Relaxed structures from a DFT study of the 180° domain wall on (10-10) in wurtzite Ga0.583Y0.417N

They can include metastable forms and reference structures, such as a clean host or a free molecule. Learned potentials proposed many of the starting structures, and made any amorphous part.

The alloy with the wall at one place (Ga63N108Y45), relaxed in r2SCAN+rVV10:
216
Lattice="10.5731 0 0 0 10.3842 0 -0.2022 1.7608 26.9633" pbc="T T T"
N 2.92 2.625 0.723
N 2.616 9.233 0.838
N 8.244 9.231 0.834
N 8.307 5.783 0.945
Ga 4.878 2.549 1.033
N 8.079 2.712 0.989
Y 10.499 9.233 0.963
Ga 10.082 2.656 1.104
Ga 4.851 6.021 1.127
Ga 4.706 9.366 1.054
Ga 10.235 5.864 1.202
N 2.923 6.184 1.209
Y 7.51 0.703 1.766
Y 2.372 0.833 1.836
N 0.064 0.923 1.81
N 5.154 0.744 1.88
Ga 7.507 4.305 1.931
Y 2.279 4.279 1.96
N 5.49 4.279 2.007
N 5.364 7.735 1.997
N 0.068 4.212 2.122
Y 7.604 7.554 2.051
Ga 2.27 7.699 2.104
N 0.276 7.393 2.277
N 8.053 4.518 3.84
Ga 4.893 7.68 3.936
N 2.959 7.974 3.915
N 7.944 0.55 4.025
Y 10.229 0.658 4
N 3.039 4.247 3.979
Ga 4.968 4.301 3.98
Ga 10.01 4.344 3.989
N 2.534 0.707 4.063
Y 4.905 0.685 4.068
Ga 10.168 7.503 4.16
N 8.241 7.596 4.217
Y 2.363 6.047 4.947
N 5.651 9.146 4.86
Y 7.669 2.621 4.992
N 5.374 2.678 4.971
N 10.433 2.674 4.985
N 0.118 5.838 5.048
N 5.446 5.994 4.989
Ga 7.459 6.003 5.013
Ga 7.567 9.225 4.987
Ga 2.184 9.426 4.993
Y 2.168 2.604 5.084
N 0.242 9.12 5.085
N 2.863 9.6 6.83
N 8.076 5.872 6.931
Ga 10.037 5.959 6.899
N 8.047 9.114 6.927
Ga 10.059 9.164 6.917
N 3.023 5.718 7.045
Y 5.112 9.293 6.982
Y 4.819 2.629 7.13
Ga 4.954 5.873 7.074
N 8.107 2.704 7.161
Y 10.332 2.604 7.275
N 2.426 2.476 7.353
N 0.045 7.571 7.767
Ga 2.088 0.589 7.936
N 5.619 0.784 7.938
Ga 7.553 7.471 7.904
Y 2.263 7.684 7.884
Ga 7.549 4.312 8.016
Ga 2.115 4.366 8.027
Y 7.854 0.71 8.057
N 5.6 4.41 8.128
N 0.14 4.608 8.079
N 5.545 7.422 8.093
N -0.005 10.769 8.053
N 2.137 4.453 9.918
N 2.363 10.874 9.902
N 7.656 4.217 10.017
Ga 0.185 4.337 10.019
Ga 5.728 7.493 10.033
N 7.814 7.488 9.966
Y 10.384 7.622 10.001
N 2.066 7.81 10.015
Ga 0.272 10.983 10.038
Y 5.266 0.784 10.076
Ga 5.661 4.329 10.084
N 7.486 0.924 10.231
N 10.231 2.466 10.52
Y 2.673 2.566 10.788
Ga 8.209 2.558 10.83
N 4.975 9.077 10.9
Ga 2.861 9.257 10.906
N 4.927 2.812 10.994
Ga 8.181 5.752 11.043
N 5.167 5.949 11.005
Y 2.92 6.106 11.049
N 10.135 5.713 11.24
Y 7.978 9.48 11.223
N 10.211 9.597 11.221
N 1.95 2.589 12.81
Ga 5.601 2.645 12.826
N 7.823 2.551 12.932
Y 10.363 2.559 12.857
N 7.516 5.706 12.866
Ga 5.573 5.805 12.91
N 2.42 9.206 12.857
Ga 0.317 9.342 13.029
Ga 0.21 6.004 13.096
N 2.12 6.055 13.108
Y 5.16 9.376 13.127
N 7.404 9.598 13.371
N 4.745 1.137 13.686
N 5.01 4.194 13.803
N 10.228 7.739 13.942
Y 2.528 11.224 13.903
Y 2.747 4.185 14.042
Ga 8.215 4.269 13.989
N 4.905 7.319 14.037
Y 8.006 7.55 14.016
Ga 2.857 7.575 13.964
Ga 8.178 11.234 14.039
N 10.188 4.462 14.118
N 10.329 10.976 14.098
N 2.118 7.802 15.697
Y 5.342 1.101 15.845
Ga 0.225 7.761 15.841
N 7.578 1.103 15.861
N 7.788 4.333 15.91
Y 5.569 4.54 15.943
Ga 5.436 7.657 15.939
Ga 0.149 4.274 15.977
Ga 0.262 11.308 15.978
N 2.253 1.152 16.118
N 7.446 7.468 16.12
N 2.092 4.144 16.186
N 4.859 9.427 16.476
N 10.107 2.561 16.742
Ga 8.164 2.66 16.849
Y 8.195 9.494 16.796
Ga 8.275 5.926 16.974
N 10.325 6.074 16.969
N 4.661 6.266 16.98
N -0.038 9.527 17.017
Y 2.558 9.532 16.951
Y 2.482 6.08 17.083
Ga 2.838 2.68 17.198
N 4.78 2.866 17.209
N 7.46 5.786 18.724
Y 5.24 9.343 18.737
N 7.555 2.656 18.809
N 7.448 9.402 18.828
Y 0.091 2.507 18.9
Ga 5.492 2.554 18.984
Y 5.239 5.779 19.039
Ga 0.252 6.032 18.995
N 2.293 2.532 19.114
Ga 0.364 9.397 19.065
N 2.392 9.389 19.248
N 2.282 5.904 19.379
N 4.859 11.266 19.729
Ga 8.077 4.311 19.791
N 10.027 4.468 19.767
N 10.312 7.713 19.774
Y 8.099 7.589 19.872
Y 8.035 11.132 19.996
Ga 2.869 11.23 19.979
N 4.851 7.656 20.086
N 10.309 10.948 20.081
N 4.831 3.9 20.246
Ga 2.893 4.095 20.181
Ga 2.87 7.661 20.227
N 7.516 4.474 21.75
Y 0.133 4.275 21.891
Ga 5.497 4.257 22.022
Y 0.073 7.748 22.043
Ga 0.321 11.192 21.975
Y 5.137 11.231 21.963
N 2.426 11.262 21.976
N 2.356 4.153 22.06
N 2.355 7.688 22.122
Y 5.558 7.701 22.124
N 7.354 10.991 22.084
N 7.913 7.735 22.177
N 10.068 2.381 22.775
N 4.773 5.799 22.857
Ga 2.861 5.879 22.928
Y 7.821 2.556 23.046
Ga 8.19 5.921 22.993
Ga 2.812 9.477 22.964
Ga 8.245 9.557 23.026
N 10.233 9.665 23.033
Ga 2.984 2.613 23.072
N 4.703 9.435 23.108
N 5.074 2.701 23.268
N 10.139 5.914 23.278
N 7.487 5.74 24.784
N 2.316 5.783 24.835
N 2.216 9.722 24.792
N 2.322 2.554 24.904
Y 0.089 2.66 24.943
Ga 0.274 9.591 24.867
N 7.681 9.59 24.88
Y 5.291 5.905 25.021
Ga 0.322 5.934 25.069
Ga 5.539 2.549 25.243
Y 5.463 9.578 25.15
N 7.556 2.545 25.324
Y 8.332 7.619 25.735
Ga 2.915 4.174 25.803
N 10.173 11.099 25.761
Ga 2.782 11.268 25.81
Ga 8.217 11.148 25.886
Ga 8.083 4.353 25.987
N 0.054 7.77 26.002
Y 2.506 7.824 25.969
N 4.888 4.093 26.101
N 10.072 4.54 26.117
N 4.712 11.402 26.111
N 4.873 7.742 26.185

The alloy with the wall at one place (Ga63N108Y45), relaxed in r2SCAN+rVV10:
216
Lattice="10.5731 0 0 0 10.3842 0 -0.2022 1.7608 26.9633" pbc="T T T"
N 2.912 2.599 0.719
N 2.604 9.229 0.842
N 8.224 9.219 0.84
Ga 4.869 2.536 1.038
N 8.062 2.707 0.985
N 8.294 5.776 0.956
Y 10.478 9.215 0.978
Ga 10.061 2.651 1.108
Ga 4.837 6.008 1.139
Ga 4.696 9.364 1.064
Ga 10.217 5.857 1.227
N 2.91 6.177 1.209
Y 7.508 0.698 1.781
Y 2.341 0.823 1.842
N 0.027 0.911 1.82
N 5.153 0.739 1.892
Y 2.256 4.263 1.934
Ga 7.491 4.295 1.94
N 5.477 4.261 2.026
N 5.341 7.727 2.01
N 0.047 4.202 2.136
Y 7.578 7.543 2.058
Ga 2.264 7.694 2.105
N 0.268 7.377 2.304
N 3.014 4.231 3.944
N 8.034 4.499 3.851
Ga 4.871 7.666 3.949
N 2.939 7.964 3.919
Y 10.203 0.66 4.023
Ga 4.934 4.284 4
Ga 9.988 4.321 4.007
N 7.908 0.551 4.061
N 2.511 0.682 4.065
Y 4.879 0.669 4.076
Ga 10.133 7.498 4.185
N 8.211 7.588 4.222
Y 2.291 6.025 4.893
N 5.624 9.134 4.875
Y 7.602 2.626 5.016
N 10.457 2.671 4.992
N 5.45 5.978 4.991
Ga 7.467 5.989 5.039
Ga 7.541 9.204 5.014
Ga 2.145 9.404 5.005
Y 2.192 2.583 5.094
N 5.287 2.661 5.054
N 0.06 5.822 5.084
N 0.193 9.118 5.103
N 2.818 9.565 6.831
N 3.005 5.651 6.943
Ga 4.938 5.841 7.015
N 8.07 5.871 6.961
Ga 10.043 5.953 6.957
N 7.993 9.06 6.965
Ga 10.018 9.135 6.95
Y 5.077 9.297 6.988
N 8.126 2.712 7.149
Y 4.734 2.611 7.229
Y 10.359 2.61 7.265
N 2.3 2.405 7.373
N 0.148 7.573 7.768
Y 2.365 7.615 7.88
Y 7.78 0.714 7.992
N 5.576 0.768 8.02
Ga 2.151 4.349 8.049
Ga 7.548 4.298 8.049
Ga 7.448 7.426 8.001
Ga 1.985 10.882 7.998
N 5.649 4.42 8.109
N 5.392 7.406 8.13
N 10.479 10.77 8.078
N 0.214 4.623 8.227
N 3.089 4.254 9.683
N 2.722 10.735 9.815
Ga 4.985 4.335 9.922
N 8.087 7.338 9.855
Y 10.299 7.454 9.947
Ga 10.016 0.694 10.044
N 8.071 4.215 9.969
Ga 10.025 4.244 10.016
Ga 4.856 7.532 10.027
N 2.706 7.691 10.044
Y 4.984 10.987 10.106
N 8.008 0.873 10.197
Y 2.212 2.416 10.499
N 0.004 2.454 10.633
Ga 7.448 2.6 10.938
N 5.484 2.711 10.866
Ga 7.437 5.82 10.918
N 5.554 9.029 10.974
Ga 2.095 9.306 10.958
Y 2.459 5.794 11.114
N 5.387 5.913 11.056
Y 7.752 9.253 11.079
N -0.052 9.479 11.134
N 0.22 5.615 11.172
N 2.797 2.605 12.619
Ga 4.819 2.628 12.679
N 8.147 5.649 12.742
N 2.691 9.179 12.789
N 7.91 2.547 12.875
Y 10.146 2.564 12.902
Ga 10.11 5.781 12.954
Ga 4.923 5.914 13.026
Y 4.947 9.097 13.095
Ga 10.066 9.516 13.109
N 2.986 6.122 13.24
N 8.036 9.6 13.319
N 5.226 0.934 13.562
Ga 7.311 0.971 13.825
N 5.333 4.148 13.783
Ga 7.423 4.181 13.778
Ga 2.019 7.682 13.804
Y 2.453 11.145 13.777
N 10.464 7.658 13.855
N 0.192 11.073 14.002
Y 2.488 4.202 14.15
N 0.217 4.384 14.07
N 5.707 7.263 14.112
Y 7.936 7.464 14.091
N 2.031 7.863 15.693
Y 5.175 1.161 15.848
N 7.405 1.224 15.769
N 7.784 4.432 15.783
Ga 0.142 7.791 15.932
Ga 0.362 11.39 15.909
N 2.437 1.241 16.025
Ga 0.189 4.331 15.997
Y 5.547 4.614 15.991
Ga 5.614 7.726 16.002
N 7.669 7.628 16.275
N 2.144 4.219 16.358
N 4.876 9.456 16.46
N 10.104 2.594 16.668
Ga 8.14 2.729 16.716
Y 8.215 9.716 16.766
Y 2.567 9.578 16.907
Ga 8.304 5.956 16.98
N 10.331 6.076 16.98
N 4.73 6.385 17.011
N -0.018 9.659 16.991
Y 2.549 6.196 17.089
Ga 2.891 2.737 17.269
N 4.816 2.953 17.262
N 7.463 5.792 18.716
Y 5.258 9.385 18.73
N 7.61 2.684 18.759
N 7.461 9.506 18.818
Y 0.076 2.538 18.855
Ga 5.545 2.583 19.001
Ga 0.297 6.05 19
N 2.282 2.536 19.135
Y 5.248 5.81 19.075
Ga 0.388 9.454 19.058
N 2.416 9.418 19.214
N 2.321 5.937 19.379
N 10.338 7.754 19.727
N 4.876 11.3 19.736
Ga 8.1 4.333 19.782
N 10.056 4.493 19.765
Y 8.119 7.653 19.784
Y 8.049 11.191 20.017
Ga 2.885 11.252 19.986
N 4.877 7.705 20.097
N 10.328 10.993 20.082
Ga 2.907 4.11 20.185
Ga 2.894 7.699 20.231
N 4.846 3.916 20.259
N 7.531 4.471 21.744
Y 0.141 4.27 21.896
Ga 5.508 4.269 22.03
Y 0.059 7.758 22.015
Ga 0.334 11.207 21.98
Y 5.143 11.236 21.975
N 2.439 11.268 21.98
N 2.365 4.167 22.06
N 2.349 7.706 22.114
Y 5.602 7.723 22.127
N 7.953 7.743 22.12
N 7.356 11.004 22.105
N 10.072 2.384 22.795
N 4.784 5.823 22.845
Ga 2.868 5.899 22.919
Ga 8.205 5.93 22.972
Ga 2.818 9.478 22.969
Ga 8.258 9.563 23.02
N 10.243 9.671 23.027
Ga 2.99 2.624 23.073
Y 7.824 2.567 23.062
N 4.71 9.435 23.121
N 5.078 2.713 23.276
N 10.15 5.924 23.268
N 7.489 5.744 24.764
N 2.322 5.788 24.831
N 2.215 9.725 24.794
N 2.322 2.555 24.902
Ga 0.272 9.588 24.866
N 7.686 9.576 24.875
Y 0.088 2.655 24.961
Y 5.289 5.908 25.017
Ga 0.323 5.937 25.063
Y 5.466 9.575 25.164
Ga 5.537 2.548 25.252
N 7.553 2.54 25.336
Y 8.335 7.61 25.745
Ga 2.916 4.174 25.799
N 10.168 11.089 25.774
Ga 2.779 11.269 25.812
Ga 8.213 11.139 25.89
Ga 8.076 4.355 25.983
N 0.054 7.769 26.001
Y 2.504 7.828 25.968
N 4.89 4.098 26.105
N 10.066 4.546 26.119
N 4.707 11.401 26.12
N 4.875 7.736 26.198

The alloy with the wall at one place (Ga63N108Y45), relaxed in r2SCAN+rVV10:
216
Lattice="10.5731 0 0 0 10.3842 0 -0.2022 1.7608 26.9633" pbc="T T T"
N 2.909 2.607 0.709
N 2.602 9.226 0.834
N 8.227 9.22 0.858
Ga 4.868 2.538 1.025
N 8.064 2.702 0.996
N 8.3 5.772 0.962
Y 10.478 9.214 0.992
Ga 10.064 2.648 1.114
Ga 4.838 6.008 1.125
Ga 4.695 9.359 1.053
Ga 10.227 5.853 1.219
N 2.912 6.176 1.199
Y 7.506 0.697 1.789
Y 2.346 0.825 1.831
N 0.035 0.912 1.824
N 5.149 0.739 1.879
Y 2.264 4.266 1.938
Ga 7.493 4.296 1.94
N 5.479 4.265 2.015
N 5.34 7.726 1.997
N 0.055 4.201 2.137
Y 7.576 7.537 2.058
Ga 2.269 7.694 2.098
N 0.278 7.372 2.301
N 8.041 4.52 3.849
N 3.023 4.252 3.95
Ga 4.876 7.68 3.936
N 2.946 7.978 3.911
Y 10.212 0.679 4.023
Ga 4.944 4.304 3.99
Ga 9.996 4.339 4.005
N 7.92 0.573 4.063
N 2.521 0.702 4.053
Y 4.885 0.694 4.064
Ga 10.144 7.511 4.177
N 8.223 7.606 4.216
N 5.636 9.153 4.847
Y 2.3 6.046 4.898
Y 7.623 2.648 5.013
N 5.31 2.686 5.032
N 10.459 2.69 4.995
N 5.459 5.999 4.984
Ga 7.476 6.011 5.036
Ga 7.554 9.224 5
Ga 2.157 9.425 4.993
Y 2.188 2.6 5.083
N 0.07 5.839 5.083
N 0.208 9.133 5.092
N 2.834 9.607 6.819
N 8.01 9.091 6.949
Ga 10.034 9.165 6.938
N 3.016 5.692 6.952
Ga 4.949 5.877 7.008
N 8.081 5.906 6.957
Ga 10.053 5.988 6.953
Y 5.093 9.33 6.956
N 8.145 2.756 7.148
Y 4.746 2.656 7.195
Y 10.376 2.654 7.274
N 2.317 2.452 7.358
N 0.163 7.608 7.762
Y 2.379 7.662 7.874
Ga 2.004 0.548 7.989
Y 7.806 0.75 7.967
N 5.601 0.811 7.962
Ga 7.558 4.337 8.047
Ga 7.463 7.466 7.987
Ga 2.162 4.385 8.057
N 5.657 4.454 8.102
N 5.407 7.448 8.108
N 10.496 10.803 8.063
N 0.225 4.674 8.235
N 3.085 4.296 9.699
N 8.107 7.381 9.84
N 2.736 10.786 9.803
Ga 4.985 4.375 9.911
Y 10.318 7.477 9.939
Ga 10.046 0.729 10.024
N 8.079 4.262 9.975
Ga 10.041 4.288 10.015
Ga 4.867 7.589 10
N 2.723 7.751 10.041
Y 5.004 11.034 10.033
N 8.033 0.926 10.173
N 0.056 2.492 10.584
Y 2.273 2.454 10.553
Ga 7.435 2.64 10.919
N 5.464 2.733 10.851
Ga 7.438 5.878 10.904
N 5.586 9.096 10.924
N 5.384 5.971 11.015
Ga 2.105 9.362 10.962
Y 2.476 5.857 11.116
Y 7.792 9.306 11.057
N -0.036 9.502 11.135
N 0.238 5.645 11.203
N 2.82 2.647 12.703
Ga 4.852 2.678 12.708
N 8.148 5.763 12.74
N 7.941 2.601 12.842
Y 10.128 2.604 12.821
N 2.702 9.268 12.794
Ga 10.109 5.892 12.98
Ga 4.91 5.961 12.976
Y 4.965 9.259 13.02
Ga 10.099 9.502 13.138
N 2.961 6.114 13.259
N 8.072 9.626 13.294
N 5.396 1.04 13.636
N 5.478 4.24 13.652
Ga 7.449 4.24 13.747
Ga 7.416 1.017 13.846
Ga 2.118 7.749 13.893
Y 2.353 11.195 13.866
N 5.605 7.385 14.03
N 0.037 7.7 13.989
N 0.12 11.124 14.013
N 0.013 4.417 14.106
Y 7.79 7.523 14.073
Y 2.248 4.261 14.151
Ga 4.831 7.813 15.75
N 2.845 8 15.672
Ga 10.026 1.064 15.798
N 8.03 1.253 15.77
Y 5.09 1.101 15.895
Y 5.176 4.444 15.874
N 7.937 4.414 15.868
Ga 10.018 4.421 15.947
N 2.858 1.16 16.019
Ga 10.191 7.628 16.081
N 2.993 4.208 16.236
N 8.282 7.475 16.215
N 5.533 9.448 16.443
N 0.145 2.678 16.665
Y 7.857 9.552 16.82
N 0.246 5.982 16.936
N 5.213 6.362 16.949
Y 2.115 9.681 16.879
Ga 2.201 2.665 17.021
Ga 7.574 2.764 16.96
Ga 7.418 6.007 16.996
Y 2.527 6.165 17.02
N 10.405 9.587 16.976
N 5.657 2.81 17.238
Y 5.122 9.278 18.684
Y -0.125 2.497 18.892
N 7.37 5.702 18.859
Ga 0.35 5.985 18.945
N 7.341 9.324 18.92
N 2.184 2.5 19.042
N 7.869 2.571 18.953
Ga 5.548 2.481 19.083
Y 5.142 5.723 19.093
Ga 0.298 9.376 19.097
N 2.365 9.372 19.147
N 2.402 5.867 19.309
N 10.361 7.654 19.74
N 4.818 11.218 19.709
N 10.077 4.511 19.811
Y 8.131 7.524 19.831
Ga 8.13 4.298 19.878
Ga 2.821 11.229 19.916
Ga 2.855 4.019 20.129
N 4.794 7.624 20.085
N 10.291 10.893 20.125
Y 8.024 11.004 20.088
Ga 2.84 7.638 20.21
N 4.813 3.804 20.269
N 7.515 4.436 21.791
Y 0.138 4.237 21.924
N 2.413 11.235 21.948
N 2.357 4.13 22.027
Ga 5.487 4.221 22.037
Y 0.035 7.714 22.037
Ga 0.319 11.157 21.996
Y 5.087 11.203 21.957
N 2.314 7.662 22.097
Y 5.582 7.697 22.084
N 7.939 7.704 22.153
N 7.298 10.942 22.158
N 10.053 2.337 22.798
N 4.775 5.794 22.821
Ga 2.859 5.864 22.896
Ga 8.184 5.893 23.005
Ga 2.788 9.439 22.951
Y 7.806 2.512 23.068
Ga 2.967 2.597 23.063
N 4.677 9.391 23.096
Ga 8.239 9.516 23.058
N 10.223 9.629 23.054
N 5.052 2.676 23.275
N 10.131 5.889 23.292
N 7.469 5.718 24.79
N 2.318 5.764 24.812
N 2.204 9.7 24.785
N 2.304 2.535 24.894
N 7.674 9.549 24.91
Ga 0.26 9.559 24.886
Y 0.068 2.627 24.966
Y 5.272 5.893 25
Ga 0.319 5.911 25.074
Y 5.45 9.555 25.136
Ga 5.525 2.527 25.248
N 7.544 2.518 25.342
Ga 2.908 4.155 25.79
Y 8.325 7.581 25.756
N 10.159 11.065 25.787
Ga 2.769 11.247 25.805
Ga 8.202 11.118 25.909
Ga 8.066 4.332 25.994
N 0.052 7.743 26.017
Y 2.5 7.805 25.96
N 4.881 4.082 26.092
N 10.061 4.522 26.126
N 4.7 11.379 26.108
N 4.869 7.722 26.184
